Relaxed surfaces of Gd2Ru2O7 (Fd-3m)

Miller indices refer to the conventional cell with roughly a = 10.2 Å. A slab's termination, or an adsorbate's site, needn't be the most stable one. Unless it was free, the lattice is the bulk crystal's, which may come from another functional.

A (211) slab (16 Gd, 56 O and 16 Ru atoms), relaxed in r2SCAN with the first 32 atoms held:
88
Lattice="7.2374 0 0 0 17.724 0 0 0 23.7446" pbc="T T F"
O 3.619 0.489 10.478
O 3.619 13.782 10.478
Ru 0.01 2.951 10.828
Gd 3.634 2.951 10.828
O 0 9.598 10.828
Ru 3.609 11.813 10.828
Gd 7.222 11.813 10.828
O 0 14.029 10.828
O 3.619 5.414 11.178
O 3.619 9.845 11.178
O 1.509 3.934 11.699
O 5.716 3.924 11.706
O 1.522 17.217 11.706
O 5.728 17.227 11.699
Ru 1.809 5.897 11.878
Ru 5.428 5.913 11.867
Gd 1.809 14.779 11.863
Gd 5.428 14.754 11.881
O 2.097 7.885 12.038
O 5.128 7.875 12.045
O 2.109 12.306 12.045
O 5.14 12.316 12.038
O 0 1.964 12.567
O 0 6.395 12.567
O 3.619 2.212 12.916
Gd 0.016 8.858 12.916
Ru 3.628 8.858 12.916
O 3.619 15.505 12.916
Gd 3.603 17.72 12.916
Ru 7.228 17.72 12.916
O 0 11.321 13.266
O 0 15.752 13.266
O 4.963 14.209 7.442
O 2.2 14.221 7.702
O 2.199 0.272 8.003
O 5.206 0.52 8.013
Gd 5.758 2.635 8.04
Ru 5.03 12.613 8.453
O 6.88 12.669 8.529
O 4.053 3.723 8.61
O 0.023 7.932 8.638
O 3.623 8.063 8.671
Ru 3.592 14.696 8.745
Gd 0.137 14.904 8.704
Gd 3.584 5.88 8.887
Ru 7.228 6.07 9.029
O 7.153 4.114 9.128
O 0.038 17.09 9.416
O 5.099 11.059 9.56
O 5.132 15.707 9.563
Ru 1.854 0.05 9.663
O 2.146 11.279 9.68
O 2.188 15.736 9.699
Gd 5.397 8.763 9.803
Gd 1.899 8.951 9.773
Ru 5.431 17.66 9.764
O 1.708 6.328 9.912
O 5.503 6.328 9.894
O 1.455 1.939 10.081
O 5.736 1.916 10.085
O 2.117 9.892 13.658
O 5.071 9.872 13.666
O 5.327 5.481 13.833
Gd 1.779 3.049 13.94
O 1.884 5.481 13.851
Gd 5.519 2.859 13.972
Ru 1.813 11.871 13.979
O 5.806 13.8 14.039
O 5.77 0.528 14.068
Ru 5.472 11.761 14.084
O 1.483 0.753 14.179
O 1.514 13.826 14.183
O 3.659 12.441 14.326
O 3.533 7.694 14.618
Ru 3.61 5.738 14.716
Gd 7.203 5.93 14.857
Gd 3.753 14.632 15.042
Ru 7.21 14.834 14.999
O 0.004 3.745 15.073
O 3.641 3.877 15.107
O 0.436 8.086 15.134
O 3.27 16.867 15.207
Ru 1.416 16.921 15.278
Gd 2.142 9.175 15.703
O 1.591 11.29 15.731
O 5.823 11.535 15.741
O 5.822 15.293 16.054
O 1.354 15.33 16.295

A (211) slab (16 Gd, 56 O and 16 Ru atoms), relaxed in r2SCAN with the first 32 atoms held:
88
Lattice="7.2374 0 0 0 17.724 0 0 0 23.7446" pbc="T T F"
O 3.619 0.489 9.232
O 3.619 13.782 9.232
Ru 0.01 2.951 9.582
Gd 3.634 2.951 9.582
O 0 9.598 9.582
Ru 3.609 11.813 9.582
Gd 7.222 11.813 9.582
O 0 14.029 9.582
O 3.619 5.414 9.932
O 3.619 9.845 9.932
O 1.509 3.934 10.453
O 5.716 3.924 10.46
O 1.522 17.217 10.46
O 5.728 17.227 10.453
Ru 1.809 5.897 10.632
Ru 5.428 5.913 10.62
Gd 1.809 14.779 10.617
Gd 5.428 14.754 10.635
O 2.097 7.885 10.792
O 5.128 7.875 10.799
O 2.109 12.306 10.799
O 5.14 12.316 10.792
O 0 1.964 11.321
O 0 6.395 11.321
O 3.619 2.212 11.67
Gd 0.016 8.858 11.67
Ru 3.628 8.858 11.67
O 3.619 15.505 11.67
Gd 3.603 17.72 11.67
Ru 7.228 17.72 11.67
O 0 11.321 12.02
O 0 15.752 12.02
O 4.949 14.206 6.182
O 2.199 14.169 6.488
O 2.197 0.29 6.755
O 5.218 0.515 6.766
Gd 5.76 2.635 6.796
Ru 5.04 12.594 7.171
O 6.883 12.674 7.282
O 4.055 3.724 7.363
O 0.023 7.934 7.389
O 3.623 8.065 7.423
Ru 3.6 14.684 7.505
Gd 0.139 14.907 7.464
Gd 3.586 5.882 7.641
Ru 7.229 6.073 7.781
O 7.15 4.117 7.881
O 0.046 17.094 8.178
O 5.097 11.06 8.309
O 5.142 15.701 8.32
Ru 1.857 0.054 8.415
O 2.147 11.282 8.432
O 2.193 15.736 8.447
Gd 1.901 8.953 8.526
Ru 5.437 17.662 8.52
O 5.503 6.332 8.647
Gd 5.397 8.765 8.557
O 1.709 6.33 8.665
O 1.454 1.941 8.834
O 5.735 1.919 8.84
O 2.116 9.891 12.413
O 5.073 9.868 12.417
O 1.884 5.478 12.605
O 5.328 5.48 12.587
Gd 5.519 2.857 12.726
Gd 1.778 3.046 12.694
Ru 1.819 11.872 12.733
O 5.765 0.529 12.819
Ru 5.476 11.755 12.837
O 5.81 13.797 12.808
O 1.479 0.751 12.942
O 1.524 13.832 12.935
O 3.664 12.439 13.075
O 3.531 7.692 13.372
Ru 3.61 5.736 13.471
Gd 7.205 5.928 13.611
Ru 7.218 14.849 13.748
O 0.004 3.744 13.829
Gd 3.758 14.627 13.788
O 3.642 3.876 13.863
O 0.437 8.085 13.889
O 3.26 16.858 13.971
Ru 1.417 16.939 14.078
Gd 2.141 9.175 14.457
O 1.598 11.294 14.486
O 5.815 11.518 14.497
O 5.815 15.376 14.757
O 1.326 15.33 15.071

A (211) slab with H2O added as an adsorbate (16 Gd, 2 H, 57 O and 16 Ru atoms), relaxed in r2SCAN with the first 28 atoms held:
91
Lattice="7.2374 0 0 0 17.724 0 0 0 23.7446" pbc="T T F"
O 4.949 14.206 6.178
O 2.199 14.169 6.484
O 2.197 0.29 6.751
O 5.218 0.515 6.762
Gd 5.76 2.635 6.791
Ru 5.04 12.594 7.166
O 6.883 12.674 7.278
O 4.055 3.724 7.359
O 0.023 7.934 7.385
O 3.623 8.065 7.419
Ru 3.6 14.684 7.501
Gd 0.139 14.907 7.46
Gd 3.586 5.882 7.637
Ru 7.229 6.073 7.777
O 7.15 4.117 7.877
O 0.046 17.094 8.174
O 5.097 11.06 8.305
O 5.142 15.701 8.315
Ru 1.857 0.054 8.411
O 2.147 11.282 8.428
O 2.193 15.736 8.442
Gd 1.901 8.953 8.522
Ru 5.437 17.662 8.515
O 5.503 6.332 8.643
Gd 5.397 8.765 8.553
O 1.709 6.33 8.66
O 1.454 1.941 8.83
O 5.735 1.919 8.836
O 3.609 0.452 9.24
O 3.48 13.808 9.219
Gd 3.524 2.863 9.466
Gd 0.108 11.846 9.522
Ru 3.612 11.797 9.507
O 0.069 14.14 9.517
Ru 0.029 2.976 9.597
O 0.02 9.614 9.642
O 3.666 9.834 9.919
O 3.613 5.347 9.971
O 1.496 4 10.473
O 5.763 3.963 10.503
Gd 5.382 14.685 10.533
O 5.749 17.225 10.504
Ru 1.809 5.94 10.616
Ru 5.43 5.906 10.61
O 5.161 12.304 10.623
O 5.116 7.83 10.738
O 2.144 7.885 10.704
O 2.136 12.376 10.733
Gd 1.759 14.928 10.702
O 1.515 17.277 10.653
O 0 6.5 11.25
O 0.057 2.015 11.315
O 3.629 2.208 11.575
Ru 3.669 8.846 11.618
O 3.68 15.402 11.737
Ru 7.209 0.079 11.785
Gd 7.207 8.956 11.775
Gd 3.754 17.708 11.755
O 0.02 11.365 11.956
O 7.01 15.767 12.059
O 2.16 9.917 12.379
O 5.121 9.851 12.389
O 1.898 5.526 12.582
O 5.359 5.539 12.593
Gd 5.509 2.97 12.681
Gd 1.808 3.078 12.68
Ru 5.459 11.778 12.734
Ru 1.803 11.902 12.661
O 5.762 13.763 12.738
O 5.733 0.637 12.88
O 1.445 13.824 12.855
O 3.615 12.388 13.047
O 1.416 0.828 13.073
O 3.538 7.714 13.299
Ru 3.624 5.78 13.437
Gd 0.008 5.979 13.594
Ru 7.13 14.796 13.735
O 0.023 3.792 13.787
O 3.66 3.908 13.818
Gd 3.729 14.583 13.804
O 0.438 8.127 13.924
O 3.227 16.835 13.94
Ru 1.356 16.887 13.976
O 1.506 11.355 14.411
Gd 2.196 9.282 14.487
O 5.758 11.557 14.453
O 5.751 15.214 14.816
H 4.946 8.87 14.903
O 1.298 15.3 14.989
H 4.955 10.394 15.137
O 4.45 9.545 15.388

A (211) slab with H2O added as an adsorbate (16 Gd, 2 H, 57 O and 16 Ru atoms), relaxed in r2SCAN with the first 28 atoms held:
91
Lattice="7.2374 0 0 0 17.724 0 0 0 23.7446" pbc="T T F"
O 4.949 14.206 6.178
O 2.199 14.169 6.484
O 2.197 0.29 6.751
O 5.218 0.515 6.762
Gd 5.76 2.635 6.791
Ru 5.04 12.594 7.166
O 6.883 12.674 7.278
O 4.055 3.724 7.359
O 0.023 7.934 7.385
O 3.623 8.065 7.419
Ru 3.6 14.684 7.501
Gd 0.139 14.907 7.46
Gd 3.586 5.882 7.637
Ru 7.229 6.073 7.777
O 7.15 4.117 7.877
O 0.046 17.094 8.174
O 5.097 11.06 8.305
O 5.142 15.701 8.315
Ru 1.857 0.054 8.411
O 2.147 11.282 8.428
O 2.193 15.736 8.442
Gd 1.901 8.953 8.522
Ru 5.437 17.662 8.515
O 5.503 6.332 8.643
Gd 5.397 8.765 8.553
O 1.709 6.33 8.66
O 1.454 1.941 8.83
O 5.735 1.919 8.836
O 3.61 0.454 9.238
O 3.478 13.802 9.217
Gd 3.525 2.858 9.463
Ru 3.615 11.796 9.508
Gd 0.096 11.853 9.519
O 0.073 14.142 9.517
Ru 0.03 2.977 9.594
O 0.017 9.614 9.644
O 3.67 9.829 9.913
O 3.614 5.349 9.969
O 1.497 4.001 10.472
O 5.761 3.964 10.499
Gd 5.378 14.679 10.542
O 5.751 17.231 10.5
Ru 1.812 5.938 10.616
Ru 5.431 5.902 10.607
O 5.167 12.3 10.619
O 1.515 17.283 10.646
O 5.125 7.832 10.735
O 2.149 7.877 10.701
O 2.111 12.377 10.73
Gd 1.763 14.925 10.727
O 0.055 2.022 11.314
O 0 6.495 11.253
O 3.632 2.217 11.573
Ru 3.663 8.843 11.609
O 3.685 15.422 11.717
Ru 7.211 0.085 11.77
Gd 7.168 8.961 11.763
Gd 3.752 17.703 11.76
O 7.23 11.355 11.976
O 7.031 15.77 12.044
O 2.138 9.91 12.347
O 5.085 9.851 12.4
O 1.9 5.534 12.588
O 5.355 5.529 12.589
Ru 1.825 11.9 12.635
Gd 5.51 2.96 12.678
Gd 1.81 3.081 12.672
Ru 5.465 11.769 12.778
O 5.795 13.758 12.757
O 5.734 0.641 12.877
O 3.66 12.434 12.943
O 1.476 13.843 12.911
O 1.429 0.847 13.058
O 3.566 7.711 13.323
Ru 3.626 5.767 13.447
Gd 0 5.977 13.584
Ru 7.14 14.833 13.73
O 0.024 3.806 13.787
O 3.66 3.901 13.828
O 0.476 8.14 13.909
Gd 3.776 14.567 13.862
O 3.208 16.826 13.952
Ru 1.352 16.939 14.012
Gd 2.216 9.209 14.406
O 1.664 11.33 14.448
O 5.796 11.52 14.438
O 5.76 15.291 14.794
O 1.182 15.398 15.074
H 2.391 12.493 15.313
O 2.861 13.284 15.719
H 2.141 13.857 16.025

A (211) slab with H2O added as an adsorbate (16 Gd, 2 H, 57 O and 16 Ru atoms), relaxed in r2SCAN with the first 28 atoms held:
91
Lattice="7.2374 0 0 0 17.724 0 0 0 23.7446" pbc="T T F"
O 4.949 14.206 6.178
O 2.199 14.169 6.484
O 2.197 0.29 6.751
O 5.218 0.515 6.762
Gd 5.76 2.635 6.791
Ru 5.04 12.594 7.166
O 6.883 12.674 7.278
O 4.055 3.724 7.359
O 0.023 7.934 7.385
O 3.623 8.065 7.419
Ru 3.6 14.684 7.501
Gd 0.139 14.907 7.46
Gd 3.586 5.882 7.637
Ru 7.229 6.073 7.777
O 7.15 4.117 7.877
O 0.046 17.094 8.174
O 5.097 11.06 8.305
O 5.142 15.701 8.315
Ru 1.857 0.054 8.411
O 2.147 11.282 8.428
O 2.193 15.736 8.442
Gd 1.901 8.953 8.522
Ru 5.437 17.662 8.515
O 5.503 6.332 8.643
Gd 5.397 8.765 8.553
O 1.709 6.33 8.66
O 1.454 1.941 8.83
O 5.735 1.919 8.836
O 3.607 0.455 9.235
O 3.495 13.812 9.224
Gd 3.519 2.857 9.46
Gd 0.102 11.848 9.524
Ru 3.618 11.8 9.511
O 0.083 14.142 9.52
Ru 0.029 2.975 9.596
O 0.018 9.613 9.644
O 3.67 9.832 9.916
O 3.611 5.344 9.968
O 1.49 3.992 10.483
O 5.755 3.962 10.497
Gd 5.411 14.697 10.548
O 5.72 17.231 10.494
Ru 1.808 5.927 10.618
Ru 5.426 5.903 10.605
O 5.167 12.314 10.628
O 1.524 17.265 10.64
O 5.126 7.832 10.735
O 2.151 7.87 10.7
O 2.13 12.38 10.733
Gd 1.792 14.904 10.702
O 0.045 2.001 11.303
O 7.234 6.491 11.254
O 3.606 2.209 11.571
Ru 3.662 8.841 11.609
Ru 7.201 0.072 11.716
Gd 7.169 8.954 11.764
O 3.71 15.407 11.754
Gd 3.71 17.711 11.787
O 0.002 11.352 11.969
O 7.079 15.796 12.059
O 2.139 9.899 12.346
O 5.09 9.85 12.402
O 1.889 5.51 12.586
O 5.345 5.532 12.59
Gd 1.78 3.023 12.695
Gd 5.484 2.98 12.658
Ru 1.837 11.891 12.654
Ru 5.49 11.764 12.79
O 5.865 13.75 12.772
O 5.699 0.662 12.899
O 1.523 13.859 12.881
O 3.685 12.439 12.986
O 1.417 0.757 13.078
O 3.552 7.706 13.317
Ru 3.608 5.759 13.442
Gd 7.234 5.967 13.583
Ru 7.226 14.819 13.726
O 0.001 3.791 13.783
O 3.64 3.891 13.822
Gd 3.785 14.581 13.818
O 0.471 8.131 13.909
O 3.253 16.805 13.962
H 6.304 0.287 14.275
Ru 1.437 16.971 14.313
Gd 2.204 9.212 14.409
O 1.63 11.321 14.414
O 5.811 11.492 14.447
O 5.785 15.282 14.792
O 1.315 15.243 15.108
O 6.815 17.636 15.08
H 6.306 16.803 15.272

A (211) slab with H2O added as an adsorbate (16 Gd, 2 H, 57 O and 16 Ru atoms), relaxed in r2SCAN with the first 28 atoms held:
91
Lattice="7.2374 0 0 0 17.724 0 0 0 23.7446" pbc="T T F"
O 4.949 14.206 6.178
O 2.199 14.169 6.484
O 2.197 0.29 6.751
O 5.218 0.515 6.762
Gd 5.76 2.635 6.791
Ru 5.04 12.594 7.166
O 6.883 12.674 7.278
O 4.055 3.724 7.359
O 0.023 7.934 7.385
O 3.623 8.065 7.419
Ru 3.6 14.684 7.501
Gd 0.139 14.907 7.46
Gd 3.586 5.882 7.637
Ru 7.229 6.073 7.777
O 7.15 4.117 7.877
O 0.046 17.094 8.174
O 5.097 11.06 8.305
O 5.142 15.701 8.315
Ru 1.857 0.054 8.411
O 2.147 11.282 8.428
O 2.193 15.736 8.442
Gd 1.901 8.953 8.522
Ru 5.437 17.662 8.515
O 5.503 6.332 8.643
Gd 5.397 8.765 8.553
O 1.709 6.33 8.66
O 1.454 1.941 8.83
O 5.735 1.919 8.836
O 3.608 0.45 9.241
O 3.489 13.81 9.219
Gd 3.522 2.868 9.47
Gd 0.12 11.842 9.515
Ru 3.607 11.801 9.496
O 0.07 14.14 9.518
Ru 0.028 2.976 9.598
O 0.022 9.618 9.642
O 3.664 9.843 9.92
O 3.609 5.347 9.974
O 1.494 3.999 10.473
O 5.761 3.963 10.499
Gd 5.394 14.715 10.532
O 5.744 17.218 10.506
Ru 1.8 5.944 10.619
Ru 5.426 5.912 10.609
O 5.165 12.309 10.623
O 5.122 7.839 10.74
O 2.143 7.885 10.689
O 2.158 12.387 10.731
Gd 1.765 14.929 10.698
O 1.515 17.273 10.658
O 7.231 6.506 11.248
O 0.057 2.014 11.317
O 3.624 2.206 11.579
Ru 3.67 8.851 11.613
O 3.682 15.391 11.745
Ru 7.208 0.083 11.789
Gd 0.008 8.954 11.805
Gd 3.749 17.711 11.764
O 0.022 11.388 11.934
O 7.016 15.764 12.066
O 2.185 9.947 12.364
O 5.133 9.869 12.377
O 1.88 5.529 12.583
O 5.352 5.536 12.583
Ru 5.422 11.777 12.619
Gd 5.503 2.984 12.68
Gd 1.8 3.088 12.684
Ru 1.797 11.891 12.666
O 5.753 13.749 12.745
O 1.445 13.815 12.848
O 5.732 0.638 12.879
O 1.422 0.824 13.076
O 3.618 12.327 13.107
O 3.553 7.724 13.225
Ru 3.612 5.799 13.419
Gd 7.228 5.995 13.614
Ru 7.137 14.793 13.739
O 0.015 3.791 13.787
O 3.653 3.93 13.811
Gd 3.738 14.562 13.808
O 0.498 8.102 13.89
O 3.232 16.817 13.948
Ru 1.366 16.888 13.992
O 1.455 11.387 14.383
O 5.785 11.536 14.474
Gd 2.265 9.277 14.555
O 5.746 15.249 14.784
H 5.195 10.867 14.875
O 1.281 15.295 14.999
O 3.823 9.537 15.967
H 4.364 9.511 16.754

A (211) slab (16 Gd, 56 O and 16 Ru atoms), relaxed in r2SCAN with the first 28 atoms held:
88
Lattice="7.2374 0 0 0 17.724 0 0 0 23.7446" pbc="T T F"
O 4.949 14.206 6.178
O 2.199 14.169 6.484
O 2.197 0.29 6.751
O 5.218 0.515 6.762
Gd 5.76 2.635 6.791
Ru 5.04 12.594 7.166
O 6.883 12.674 7.278
O 4.055 3.724 7.359
O 0.023 7.934 7.385
O 3.623 8.065 7.419
Ru 3.6 14.684 7.501
Gd 0.139 14.907 7.46
Gd 3.586 5.882 7.637
Ru 7.229 6.073 7.777
O 7.15 4.117 7.877
O 0.046 17.094 8.174
O 5.097 11.06 8.305
O 5.142 15.701 8.315
Ru 1.857 0.054 8.411
O 2.147 11.282 8.428
O 2.193 15.736 8.442
Gd 1.901 8.953 8.522
Ru 5.437 17.662 8.515
O 5.503 6.332 8.643
Gd 5.397 8.765 8.553
O 1.709 6.33 8.66
O 1.454 1.941 8.83
O 5.735 1.919 8.836
O 3.61 0.454 9.238
O 3.479 13.809 9.221
Gd 3.523 2.864 9.463
Gd 0.104 11.848 9.524
Ru 3.612 11.798 9.51
O 0.072 14.142 9.518
Ru 0.03 2.976 9.595
O 0.017 9.612 9.644
O 3.669 9.831 9.915
O 3.614 5.347 9.97
O 1.496 4 10.474
O 5.762 3.964 10.501
Gd 5.385 14.674 10.538
O 5.754 17.228 10.503
Ru 1.811 5.939 10.616
Ru 5.431 5.904 10.608
O 5.157 12.305 10.623
O 5.125 7.833 10.737
O 2.152 7.874 10.697
O 2.122 12.378 10.729
Gd 1.762 14.924 10.713
O 1.518 17.28 10.655
O 0.056 2.019 11.315
O 0 6.497 11.254
O 3.629 2.217 11.575
Ru 3.661 8.844 11.611
O 3.69 15.415 11.735
Gd 3.761 17.713 11.745
Ru 7.211 0.082 11.785
Gd 7.162 8.967 11.768
O 7.222 11.359 11.965
O 7.018 15.771 12.061
O 2.135 9.902 12.345
O 5.081 9.854 12.405
O 1.9 5.531 12.587
O 5.353 5.532 12.59
Gd 5.509 2.969 12.678
Gd 1.807 3.08 12.677
Ru 1.814 11.894 12.65
O 5.789 13.762 12.747
Ru 5.461 11.775 12.784
O 5.733 0.643 12.878
O 1.48 13.844 12.873
O 3.652 12.446 12.99
O 1.407 0.842 13.077
O 3.558 7.716 13.325
Ru 3.624 5.773 13.448
Gd 0.001 5.982 13.582
Ru 7.155 14.799 13.737
O 0.021 3.807 13.787
O 3.658 3.905 13.827
Gd 3.734 14.609 13.805
O 0.469 8.142 13.912
O 3.237 16.861 13.933
Ru 1.364 16.902 13.981
Gd 2.201 9.227 14.411
O 1.597 11.323 14.411
O 5.788 11.516 14.444
O 5.777 15.202 14.829
O 1.32 15.32 14.999

A (211) slab with NH3 added as an adsorbate (16 Gd, 3 H, 1 N, 56 O and 16 Ru atoms), relaxed in r2SCAN with the first 28 atoms held:
92
Lattice="7.2374 0 0 0 17.724 0 0 0 23.7446" pbc="T T F"
O 4.949 14.206 6.178
O 2.199 14.169 6.484
O 2.197 0.29 6.751
O 5.218 0.515 6.762
Gd 5.76 2.635 6.791
Ru 5.04 12.594 7.166
O 6.883 12.674 7.278
O 4.055 3.724 7.359
O 0.023 7.934 7.385
O 3.623 8.065 7.419
Ru 3.6 14.684 7.501
Gd 0.139 14.907 7.46
Gd 3.586 5.882 7.637
Ru 7.229 6.073 7.777
O 7.15 4.117 7.877
O 0.046 17.094 8.174
O 5.097 11.06 8.305
O 5.142 15.701 8.315
Ru 1.857 0.054 8.411
O 2.147 11.282 8.428
O 2.193 15.736 8.442
Gd 1.901 8.953 8.522
Ru 5.437 17.662 8.515
O 5.503 6.332 8.643
Gd 5.397 8.765 8.553
O 1.709 6.33 8.66
O 1.454 1.941 8.83
O 5.735 1.919 8.836
O 3.607 0.456 9.235
O 3.492 13.814 9.226
Gd 3.516 2.857 9.454
Ru 3.617 11.802 9.51
Gd 0.103 11.851 9.524
O 0.078 14.143 9.519
Ru 0.031 2.976 9.594
O 0.017 9.612 9.646
O 3.67 9.833 9.917
O 3.613 5.346 9.967
O 1.492 3.995 10.478
O 5.757 3.965 10.491
O 5.727 17.222 10.494
Ru 1.81 5.928 10.617
Ru 5.428 5.906 10.604
O 5.166 12.311 10.628
Gd 5.407 14.697 10.552
O 5.127 7.834 10.737
O 2.155 7.869 10.698
O 2.128 12.38 10.73
Gd 1.781 14.914 10.708
O 1.52 17.271 10.653
O 0.059 2.009 11.307
O 7.235 6.491 11.255
O 3.603 2.216 11.567
Ru 3.66 8.843 11.61
Ru 7.196 0.075 11.742
O 3.7 15.406 11.744
Gd 7.159 8.96 11.767
Gd 3.718 17.71 11.772
O 7.235 11.356 11.967
O 7.08 15.804 12.082
O 2.134 9.9 12.343
O 5.08 9.857 12.41
Gd 5.487 2.983 12.636
O 1.889 5.502 12.587
O 5.348 5.527 12.589
Gd 1.783 3.023 12.688
Ru 1.832 11.894 12.651
Ru 5.483 11.778 12.785
O 5.852 13.765 12.758
O 5.693 0.675 12.871
O 1.511 13.858 12.874
O 3.678 12.45 12.979
O 1.415 0.766 13.101
O 3.552 7.7 13.315
Ru 3.611 5.754 13.442
Gd 0 5.964 13.579
Ru 7.213 14.815 13.748
O 0 3.779 13.802
O 3.646 3.887 13.828
Gd 3.764 14.592 13.818
O 0.469 8.126 13.91
O 3.305 16.821 13.941
Ru 1.47 16.956 14.302
H 6.312 0.29 14.45
Gd 2.203 9.216 14.402
O 1.629 11.323 14.413
O 5.808 11.511 14.442
O 5.807 15.177 14.863
O 1.387 15.22 15.079
N 6.906 17.654 15.225
H 6.41 16.861 15.637
H 7.058 0.663 15.908

A (211) slab with NH3 added as an adsorbate (16 Gd, 3 H, 1 N, 56 O and 16 Ru atoms), relaxed in r2SCAN with the first 28 atoms held:
92
Lattice="7.2374 0 0 0 17.724 0 0 0 23.7446" pbc="T T F"
O 4.949 14.206 6.178
O 2.199 14.169 6.484
O 2.197 0.29 6.751
O 5.218 0.515 6.762
Gd 5.76 2.635 6.791
Ru 5.04 12.594 7.166
O 6.883 12.674 7.278
O 4.055 3.724 7.359
O 0.023 7.934 7.385
O 3.623 8.065 7.419
Ru 3.6 14.684 7.501
Gd 0.139 14.907 7.46
Gd 3.586 5.882 7.637
Ru 7.229 6.073 7.777
O 7.15 4.117 7.877
O 0.046 17.094 8.174
O 5.097 11.06 8.305
O 5.142 15.701 8.315
Ru 1.857 0.054 8.411
O 2.147 11.282 8.428
O 2.193 15.736 8.442
Gd 1.901 8.953 8.522
Ru 5.437 17.662 8.515
O 5.503 6.332 8.643
Gd 5.397 8.765 8.553
O 1.709 6.33 8.66
O 1.454 1.941 8.83
O 5.735 1.919 8.836
O 3.609 0.453 9.24
O 3.479 13.809 9.219
Gd 3.524 2.863 9.465
Gd 0.107 11.845 9.523
Ru 3.612 11.798 9.508
O 0.069 14.14 9.517
Ru 0.03 2.976 9.597
O 0.017 9.612 9.648
O 3.669 9.833 9.914
O 3.614 5.345 9.971
O 1.497 3.998 10.475
O 5.763 3.962 10.502
Gd 5.382 14.681 10.532
O 5.751 17.228 10.504
Ru 1.813 5.939 10.616
Ru 5.431 5.905 10.608
O 5.156 12.306 10.626
O 5.122 7.83 10.737
O 2.149 7.878 10.697
O 2.131 12.382 10.731
Gd 1.759 14.925 10.705
O 1.516 17.277 10.656
O 0.058 2.016 11.317
O 0.001 6.501 11.251
O 3.629 2.212 11.577
Ru 3.666 8.846 11.612
O 3.683 15.407 11.734
Ru 7.211 0.08 11.788
Gd 7.187 8.961 11.781
Gd 3.757 17.71 11.753
O 0.008 11.369 11.957
O 7.01 15.768 12.061
O 2.146 9.914 12.352
O 5.103 9.855 12.393
O 1.903 5.526 12.583
O 5.355 5.53 12.587
Gd 5.508 2.97 12.681
Gd 1.808 3.078 12.681
Ru 1.805 11.896 12.657
O 5.774 13.762 12.739
Ru 5.46 11.776 12.752
O 5.735 0.639 12.882
O 1.461 13.83 12.863
O 3.628 12.404 13.033
O 1.417 0.83 13.075
O 3.55 7.716 13.298
Ru 3.627 5.782 13.444
Gd 0.007 5.979 13.581
Ru 7.141 14.795 13.736
O 0.023 3.795 13.792
O 3.659 3.91 13.828
Gd 3.732 14.588 13.798
O 0.443 8.119 13.939
O 3.234 16.844 13.941
Ru 1.361 16.889 13.976
O 1.536 11.338 14.41
O 5.781 11.534 14.446
Gd 2.207 9.252 14.452
O 5.766 15.197 14.828
O 1.312 15.305 14.994
H 4.875 10.223 15.377
H 4.909 8.669 15.866
N 4.332 9.505 15.892
H 4.315 9.819 16.857

A (211) slab with NH3 added as an adsorbate (16 Gd, 3 H, 1 N, 56 O and 16 Ru atoms), relaxed in r2SCAN with the first 28 atoms held:
92
Lattice="7.2374 0 0 0 17.724 0 0 0 23.7446" pbc="T T F"
O 4.949 14.206 6.178
O 2.199 14.169 6.484
O 2.197 0.29 6.751
O 5.218 0.515 6.762
Gd 5.76 2.635 6.791
Ru 5.04 12.594 7.166
O 6.883 12.674 7.278
O 4.055 3.724 7.359
O 0.023 7.934 7.385
O 3.623 8.065 7.419
Ru 3.6 14.684 7.501
Gd 0.139 14.907 7.46
Gd 3.586 5.882 7.637
Ru 7.229 6.073 7.777
O 7.15 4.117 7.877
O 0.046 17.094 8.174
O 5.097 11.06 8.305
O 5.142 15.701 8.315
Ru 1.857 0.054 8.411
O 2.147 11.282 8.428
O 2.193 15.736 8.442
Gd 1.901 8.953 8.522
Ru 5.437 17.662 8.515
O 5.503 6.332 8.643
Gd 5.397 8.765 8.553
O 1.709 6.33 8.66
O 1.454 1.941 8.83
O 5.735 1.919 8.836
O 3.477 13.803 9.224
O 3.607 0.449 9.251
Gd 3.517 2.866 9.472
Ru 3.609 11.79 9.508
Gd 0.137 11.862 9.514
O 0.075 14.145 9.524
Ru 0.029 2.977 9.612
O 0.021 9.649 9.602
O 3.653 9.839 9.925
O 3.61 5.335 9.978
O 5.754 3.939 10.491
O 1.52 3.969 10.474
Gd 5.39 14.741 10.52
O 5.748 17.227 10.515
Ru 1.842 5.938 10.642
Ru 5.395 5.907 10.599
O 5.163 12.322 10.634
O 2.165 7.895 10.697
O 5.133 7.862 10.734
Gd 1.761 14.937 10.715
O 1.519 17.279 10.667
O 2.183 12.355 10.787
O 7.22 6.534 11.214
O 0.06 2.029 11.34
O 3.624 2.232 11.617
Ru 3.674 8.841 11.618
Gd 7.187 8.979 11.718
O 3.677 15.403 11.745
Gd 3.748 0.002 11.769
Ru 7.215 0.099 11.804
O 0.041 11.395 11.956
O 7.038 15.762 12.061
O 5.143 9.918 12.309
O 2.179 9.896 12.403
O 1.989 5.536 12.517
O 5.167 5.477 12.494
Ru 5.432 11.808 12.611
Gd 5.484 3.019 12.684
Gd 1.834 3.143 12.709
Ru 1.82 11.836 12.722
O 5.734 13.785 12.715
O 5.736 0.642 12.889
O 1.459 13.773 12.902
O 1.422 0.842 13.091
O 3.631 12.283 13.2
O 3.647 7.799 13.301
Gd 7.174 5.999 13.425
Ru 7.129 14.789 13.736
O 0.012 3.854 13.752
Ru 3.651 5.885 13.811
O 0.346 8.149 13.806
Gd 3.735 14.578 13.805
O 3.224 16.827 13.947
O 3.651 3.989 14.008
Ru 1.35 16.89 13.973
O 1.419 11.22 14.442
Gd 2.113 9.006 14.493
O 5.87 11.593 14.47
H 6.838 11.463 14.559
O 5.75 15.219 14.807
O 1.282 15.309 14.997
N 2.479 6.589 15.447
H 1.749 5.944 15.749
H 3.122 6.54 16.237
